Relaxed point defects in Ba2TeMgO6 (Fm-3m)

Each is one defect in a periodic cell, named by the atoms that it adds and removes. Nearby atoms may have rearranged, and its site needn't be the most stable one. Unless it was free, the lattice is the bulk crystal's, which may come from another functional.

Te in place of one Ba atom (Ba11Mg6O36Te7, charge +2), loosely relaxed in r2SCAN:
60
Lattice="8.1375 4.0687 -4.0687 4.0687 -8.1375 -4.0687 -4.0687 -4.0687 -8.1375" pbc="T T T"
Te 8.137 -8.108 -16.244
Ba 6.18 -6.103 -14.246
O 2.137 -8.142 -12.22
Te 4.029 -8.102 -12.247
O 8.08 -6.023 -12.191
O 6.188 -4.068 -12.216
Mg 4.073 -4.039 -12.184
O 4.085 -1.917 -12.204
O 5.912 -8.227 -12.123
O 4.069 -6.218 -12.137
O -0.013 -4.055 -10.273
O 8.138 -4.077 -10.289
O 4.001 -0.017 -10.255
O 3.876 -8.398 -10.215
Ba 1.999 -6.112 -10.163
Ba 6.141 -6.074 -10.167
Ba 6.068 -2.053 -10.208
Ba 2.075 -2.045 -10.214
O -0.053 -8.105 -10.09
O 4.065 -4.068 -10.077
Te 0.002 -8.17 -8.168
O 1.937 -8.175 -8.175
O 4.06 -6.012 -8.164
Mg 0.014 -4.169 -8.235
Mg 8.141 -4.099 -8.178
O 10.257 -4.069 -8.153
O 8.139 -1.921 -8.216
O 6.211 0.004 -8.159
Mg 4.126 0.053 -8.196
Mg 4.073 -8.057 -8.052
O 0.002 -6.209 -8.131
O 8.132 -6.208 -8.146
O 2.122 -4.056 -8.13
Te 4.073 -4.071 -8.148
O 6.012 -4.075 -8.14
O -2.128 -4.005 -8.077
O 4.086 -2.128 -8.143
Te 8.099 -0.037 -8.105
O -0.184 -2.011 -7.898
O 4.079 -4.084 -6.205
O 8.131 0.077 -6.221
Ba 2.052 -6.141 -6.123
Ba 6.065 -6.119 -6.113
O -0.174 -3.824 -6.084
Te -1.221 -2.059 -6.125
Ba 2.22 -2.036 -6.109
Ba 6.061 -2.037 -6.111
Ba 6.068 2.065 -6.091
O 4.087 -8.151 -6
O 8.143 -4.146 -5.994
O 4.09 -0.005 -6.021
O -0.184 -2.07 -4.333
O 1.845 -3.983 -4.153
O 4.006 -6.188 -4.109
O 4.084 -1.943 -4.064
O 2.122 -0.023 -4.094
Te 4.073 0 -4.077
O 6.012 -0.005 -4.068
Mg 4.122 -4.123 -4.02
Ba 2.054 -2.025 -2.003

Te in place of one Ba atom (Ba11Mg6O36Te7, charge +1, atomic moments summing to 0.9 μB), loosely relaxed in r2SCAN:
60
Lattice="8.1375 4.0687 -4.0687 4.0687 -8.1375 -4.0687 -4.0687 -4.0687 -8.1375" pbc="T T T"
Ba 6.228 -6.128 -14.225
O 2.123 -8.076 -12.273
Te 4.023 -8.086 -12.267
O 8.103 -6.014 -12.176
O 6.201 -4.065 -12.198
Mg 4.077 -4.05 -12.17
O 4.066 -1.939 -12.215
O 5.919 -8.214 -12.14
O 4.081 -6.204 -12.147
O 3.876 -8.332 -10.269
O 8.139 -4.07 -10.276
O -0.017 -4.043 -10.274
O 4.037 -0.039 -10.27
Ba 1.987 -6.11 -10.166
Ba 6.137 -6.076 -10.175
Ba 2.067 -2.04 -10.207
Ba 6.08 -2.021 -10.2
O -0.031 -8.096 -10.07
O 4.062 -4.065 -10.084
Mg -0.021 -4.147 -8.252
Te 0.01 -8.156 -8.155
O 8.132 -6.2 -8.15
O 4.051 -6.008 -8.171
O -2.142 -4.08 -8.182
Te 4.064 -4.07 -8.156
Mg 8.146 -4.114 -8.165
Mg 4.134 0.05 -8.196
O 1.928 -8.108 -8.142
Mg 4.052 -8.03 -8.066
O -0.014 -6.191 -8.122
Te -4.06 -4.061 -8.129
O 2.115 -4.056 -8.144
O 5.998 -4.081 -8.148
O 10.269 -4.083 -8.148
O 4.068 -2.133 -8.146
O 8.145 -2.043 -8.128
O 6.168 -0.056 -8.088
O -0.196 -1.944 -7.951
Te 8.137 -0.144 -8.004
O 4.068 -4.089 -6.218
O -0.207 -3.731 -6.245
Ba 2.044 -6.126 -6.105
Ba 6.057 -6.116 -6.103
Te -1.204 -2.05 -6.088
Ba 2.208 -2.062 -6.086
Ba 6.042 -2.048 -6.097
O 8.147 -0.022 -6.104
Ba 6.08 2.052 -6.125
O 4.05 -8.16 -6.025
O 8.147 -4.137 -6.011
O 4.066 -0.001 -6.012
O -0.203 -1.899 -4.412
O 4.04 -6.214 -4.119
O 2.009 -4.088 -4.063
O 4.065 -1.927 -4.055
O 2.114 0 -4.088
Te 4.064 0.011 -4.074
O 5.997 0.001 -4.064
Mg 4.124 -4.147 -4
Ba 2.043 -2.043 -2.02

Te in place of one Mg atom (Ba12Mg5O36Te7, charge +4), loosely relaxed in r2SCAN:
60
Lattice="8.1375 4.0687 -4.0687 4.0687 -8.1375 -4.0687 -4.0687 -4.0687 -8.1375" pbc="T T T"
Ba 6.096 -6.108 -14.239
Te 4.073 -8.133 -12.272
O 2.157 -8.135 -12.17
O 5.979 -8.133 -12.153
O 4.067 -6.226 -12.171
O 8.179 -5.977 -12.205
Mg 4.067 -4.07 -12.204
O 6.174 -4.066 -12.21
Te 8.078 -4.069 -12.203
O 4.066 -1.912 -12.236
Te 4.059 -0.005 -12.136
O -0.047 -4.073 -10.29
O 8.179 -4.07 -10.296
Ba 2.015 -10.193 -10.187
Ba 2.021 -6.081 -10.19
Ba 6.12 -6.082 -10.19
Ba 2.034 -2.034 -10.171
Ba 6.101 -2.038 -10.166
O 4.054 0.002 -10.235
O 4.06 -8.135 -10.069
O 0.043 -8.135 -10.049
O 4.068 -4.102 -10.047
O -2.162 -4.073 -8.167
O 10.292 -4.075 -8.185
O 2.13 -8.141 -8.133
Te 4.069 -8.138 -8.135
O 0.043 -6.224 -8.139
O 4.06 -6.204 -8.136
O 8.093 -6.231 -8.134
Mg -0.002 -4.069 -8.135
O 2.157 -4.103 -8.137
O 5.979 -4.12 -8.139
Mg 8.135 -4.078 -8.143
Te 4.073 -4.002 -8.14
O 4.079 -2.101 -8.132
O 8.123 -1.969 -8.137
O 0.001 -1.91 -8.092
Te 8.129 -0.07 -8.131
Mg 4.067 0.008 -8.126
O 6.223 0.05 -8.131
O 4.071 -8.141 -6.201
O 4.07 -4.113 -6.225
O 8.136 0.034 -6.223
Ba 2.011 -6.087 -6.079
Ba 6.119 -6.087 -6.085
Ba 2.049 -2.05 -6.119
Ba 6.106 -2.033 -6.104
Ba 6.081 2.01 -6.077
O 8.147 -4.072 -6.035
O -0.005 -4.025 -5.976
O 4.023 -0.002 -5.974
O 4.063 -6.228 -4.109
Mg 4.066 -4.069 -4.066
O 1.908 -4.034 -4.062
O 0.003 -1.934 -4.064
O 4.022 -1.914 -4.064
O 1.936 0.002 -4.069
Te 4.125 0 -4.066
O 6.029 -0.006 -4.062
Ba 2.044 -2.052 -2.011

Te in place of one Mg atom (Ba12Mg5O36Te7, charge +3, atomic moments summing to 0.9 μB), loosely relaxed in r2SCAN:
60
Lattice="8.1375 4.0687 -4.0687 4.0687 -8.1375 -4.0687 -4.0687 -4.0687 -8.1375" pbc="T T T"
Ba 6.1 -6.103 -14.241
Te 4.071 -8.134 -12.253
O 2.146 -8.134 -12.18
O 5.99 -8.132 -12.171
O 4.069 -6.214 -12.181
O 8.164 -5.988 -12.204
Mg 4.067 -4.069 -12.203
O 6.181 -4.067 -12.206
Te 8.094 -4.068 -12.207
O 4.064 -1.924 -12.227
Te 4.061 -0.005 -12.155
O -0.033 -4.069 -10.28
O 8.165 -4.07 -10.286
Ba 2.001 -10.206 -10.206
O 4.062 -8.135 -10.162
Ba 2 -6.07 -10.204
Ba 6.135 -6.07 -10.204
Ba 2.034 -2.036 -10.167
Ba 6.099 -2.032 -10.171
O 4.056 -0.002 -10.244
O 0.029 -8.139 -10.059
O 4.069 -4.093 -10.058
O -2.151 -4.073 -8.158
O 10.28 -4.075 -8.169
O 2.039 -8.14 -8.134
Te 4.066 -8.138 -8.135
O 0.03 -6.215 -8.133
O 8.107 -6.22 -8.135
O 4.062 -6.111 -8.136
Mg -0.002 -4.069 -8.135
O 2.147 -4.093 -8.138
O 5.991 -4.103 -8.141
Mg 8.135 -4.075 -8.141
Te 4.072 -4.021 -8.139
O 4.078 -2.11 -8.137
O 8.124 -1.959 -8.134
O 0.004 -1.92 -8.105
Mg 4.066 0.005 -8.13
O 6.211 0.033 -8.129
Te 8.131 -0.049 -8.13
O 4.072 -4.1 -6.215
O 8.133 0.023 -6.211
O 4.071 -8.14 -6.108
Ba 2.001 -6.065 -6.066
Ba 6.133 -6.068 -6.063
Ba 2.064 -2.072 -6.134
Ba 6.102 -2.039 -6.099
Ba 6.066 1.998 -6.067
O 8.147 -4.067 -6.026
O -0.008 -4.039 -5.986
O 4.037 -0.001 -5.985
O 4.061 -6.218 -4.096
Mg 4.066 -4.069 -4.066
O 1.918 -4.046 -4.063
O 0.003 -2.027 -4.064
O 4.034 -1.925 -4.067
O 2.025 0.001 -4.066
Te 4.108 -0.003 -4.065
O 6.021 -0.004 -4.064
Ba 2.064 -2.07 -1.997
